Relaxed structures: F-43m SiC(110) on Pbcn AlTaO4(010)

3 cells of SiC(110) on 2 of AlTaO4(010), with [001] along [100]; the film is strained by +2.9% and +2.6% in the plane and −0.6% along its normal. The learned potential PET-MAD placed the film on the substrate, for up to three pairs of terminations. DFT then relaxed up to 6 Å on each side of the interface, with the rest of the substrate held and the rest of the film rigid, and the same atoms of each slab alone.

The interface (16 Al, 36 C, 64 O, 36 Si and 16 Ta atoms), relaxed in r2SCAN+rVV10:
168
Lattice="4.4625 0 0 0 9.4976 0 0 0 53.76" pbc="T T F"
O 3.284 2.503 7.007
O 1.181 4.622 7.006
O 3.284 7.251 7.007
O 1.181 9.371 7.006
Al 0 1.188 7.368
Al 0 5.936 7.368
Ta 2.231 3.562 8.188
Ta 2.231 8.311 8.188
O 3.498 0.291 8.548
O 0.965 2.085 8.547
O 3.498 5.04 8.548
O 0.965 6.834 8.547
O 3.224 2.721 9.926
O 1.238 4.404 9.927
O 3.224 7.47 9.926
O 1.238 9.152 9.927
Ta 4.462 1.187 10.228
Ta 4.462 5.936 10.228
Al 2.231 3.561 11.294
Al 2.231 8.31 11.294
O 3.275 0.355 11.434
O 1.19 2.018 11.433
O 3.275 5.104 11.434
O 1.19 6.766 11.433
O 3.27 2.737 12.712
O 1.193 4.386 12.712
O 3.27 7.486 12.712
O 1.193 9.134 12.712
Al 2.231 1.187 12.799
Al 2.231 5.936 12.799
Ta 0 3.562 13.963
Ta 0 8.31 13.963
O 3.242 0.387 14.177
O 1.221 1.987 14.177
O 3.242 5.136 14.177
O 1.221 6.736 14.177
O 3.452 2.762 15.591
O 1.01 4.362 15.591
O 3.452 7.51 15.591
O 1.01 9.11 15.591
Ta 2.231 1.187 15.805
Ta 2.231 5.936 15.805
Al 0 3.562 16.968
Al 0 8.31 16.968
O 3.424 0.363 17.056
O 1.039 2.011 17.056
O 3.424 5.112 17.056
O 1.039 6.76 17.056
O 3.424 2.737 18.341
O 1.039 4.386 18.341
O 3.424 7.486 18.341
O 1.039 9.134 18.341
Al 0 1.187 18.429
Al 0 5.936 18.429
Ta 2.231 3.562 19.593
Ta 2.231 8.31 19.593
O 3.452 0.387 19.806
O 1.01 1.987 19.806
O 3.452 5.136 19.806
O 1.01 6.736 19.806
O 3.242 2.762 21.22
O 1.221 4.362 21.22
O 3.242 7.51 21.22
O 1.221 9.11 21.22
Ta 0 1.187 21.434
Ta 0 5.936 21.434
Al 2.231 3.562 22.598
Al 2.231 8.31 22.598
O 3.27 0.363 22.685
O 1.193 2.011 22.685
O 3.27 5.112 22.685
O 1.193 6.76 22.685
Al 2.233 1.208 24.03
O 3.287 2.77 23.99
O 1.164 4.401 23.989
O 3.273 7.459 23.974
O 1.19 9.117 23.958
Al 2.233 5.917 24.076
Ta 0.006 8.305 25.205
O 3.25 0.357 25.33
Ta 0.008 3.574 25.281
O 1.253 2.05 25.398
O 3.126 5.073 25.507
O 1.294 6.76 25.482
O 0.845 9.26 26.756
O 3.614 2.648 26.902
O 3.728 7.252 26.899
Ta 2.288 1.116 26.986
O 0.676 4.568 27.021
Ta 2.204 6.006 27.107
O 3.083 9.405 28.042
Al 0.05 8.437 28.195
Al 4.071 3.686 28.331
O 1.616 7.326 28.369
O 1.815 1.995 28.549
O 2.595 4.772 28.646
C 0.498 9.25 30.018
Si 1.315 1.477 30.064
C 0.326 3.11 30.086
Si 1.446 4.648 30.174
C 0.399 6.119 30.173
Si 1.399 7.628 30.193
C 2.606 1.429 31.47
C 2.671 7.72 31.535
Si 3.729 9.317 31.468
Si 3.678 3.038 31.566
C 2.608 4.587 31.613
Si 3.734 6.13 31.591
Si 1.481 1.411 33.057
C 0.368 2.991 33.087
Si 1.464 4.583 33.121
C 0.376 6.165 33.135
Si 1.481 7.746 33.085
C 0.37 9.334 33.051
C 2.605 1.411 34.598
Si 3.712 2.991 34.616
C 2.61 4.576 34.628
Si 3.71 6.166 34.631
C 2.61 7.753 34.611
Si 3.719 9.333 34.599
Si 1.48 1.414 36.146
C 0.377 2.997 36.146
Si 1.48 4.58 36.146
C 0.377 6.163 36.146
Si 1.48 7.746 36.146
C 0.377 9.329 36.146
C 2.608 1.414 37.674
Si 3.712 2.997 37.675
C 2.608 4.58 37.674
Si 3.712 6.163 37.675
C 2.608 7.746 37.674
Si 3.712 9.329 37.675
Si 1.48 1.414 39.203
C 0.377 2.997 39.202
Si 1.48 4.58 39.203
C 0.377 6.163 39.202
Si 1.48 7.746 39.203
C 0.377 9.329 39.202
C 2.608 1.414 40.731
Si 3.712 2.997 40.731
C 2.608 4.58 40.731
Si 3.712 6.163 40.731
C 2.608 7.746 40.731
Si 3.712 9.329 40.731
Si 1.484 1.414 42.258
C 0.382 2.997 42.257
Si 1.484 4.58 42.258
C 0.382 6.163 42.257
Si 1.484 7.746 42.258
C 0.382 9.329 42.257
C 2.604 1.414 43.786
Si 3.709 2.996 43.763
C 2.604 4.58 43.786
Si 3.709 6.162 43.763
C 2.604 7.746 43.786
Si 3.709 9.328 43.763
C 0.413 2.994 45.338
C 0.413 6.16 45.338
C 0.413 9.326 45.338
Si 1.482 1.411 45.36
Si 1.482 4.577 45.36
Si 1.482 7.743 45.36
Si 3.487 2.996 46.566
Si 3.487 6.162 46.566
Si 3.487 9.328 46.566
C 2.686 1.411 46.772
C 2.686 4.577 46.772
C 2.686 7.743 46.772

The strained slab of F-43m SiC(110) alone (36 C and 36 Si atoms), relaxed in r2SCAN+rVV10:
72
Lattice="4.4625 0 0 0 9.4976 0 0 0 30.24" pbc="T T F"
C 0.469 2.994 6.77
C 0.469 6.16 6.77
C 0.469 9.326 6.77
Si 1.292 1.411 6.965
Si 1.293 4.577 6.965
Si 1.292 7.743 6.965
C 2.664 1.412 8.214
Si 3.735 2.995 8.185
C 2.664 4.578 8.214
Si 3.735 6.161 8.185
C 2.664 7.744 8.214
Si 3.735 9.326 8.185
Si 1.49 1.412 9.78
C 0.384 2.995 9.77
Si 1.49 4.578 9.78
C 0.384 6.161 9.77
Si 1.49 7.744 9.78
C 0.384 9.327 9.771
C 2.629 1.413 11.297
Si 3.735 2.996 11.294
C 2.629 4.578 11.297
Si 3.734 6.161 11.294
C 2.629 7.744 11.297
Si 3.734 9.327 11.295
Si 1.498 1.413 12.828
C 0.394 2.996 12.828
Si 1.498 4.579 12.828
C 0.394 6.162 12.828
Si 1.498 7.745 12.828
C 0.394 9.327 12.828
C 2.626 1.413 14.356
Si 3.729 2.996 14.357
C 2.626 4.579 14.356
Si 3.729 6.162 14.357
C 2.626 7.744 14.356
Si 3.729 9.328 14.357
Si 1.498 1.413 15.885
C 0.394 2.996 15.884
Si 1.498 4.579 15.885
C 0.394 6.162 15.884
Si 1.498 7.745 15.885
C 0.394 9.327 15.884
C 2.626 1.413 17.413
Si 3.729 2.996 17.413
C 2.626 4.579 17.413
Si 3.729 6.162 17.413
C 2.626 7.744 17.413
Si 3.729 9.328 17.413
Si 1.502 1.412 18.94
C 0.4 2.995 18.939
Si 1.502 4.578 18.94
C 0.4 6.161 18.939
Si 1.502 7.744 18.94
C 0.4 9.327 18.939
Si 3.727 2.995 20.445
Si 3.727 6.161 20.445
Si 3.727 9.327 20.445
C 2.621 1.412 20.468
C 2.621 4.578 20.468
C 2.621 7.744 20.468
Si 1.5 1.41 22.042
C 0.431 2.993 22.02
Si 1.5 4.576 22.042
C 0.431 6.159 22.02
Si 1.5 7.742 22.042
C 0.431 9.325 22.02
Si 3.505 2.995 23.248
Si 3.505 6.161 23.248
Si 3.505 9.326 23.248
C 2.704 1.41 23.454
C 2.704 4.576 23.454
C 2.704 7.742 23.454
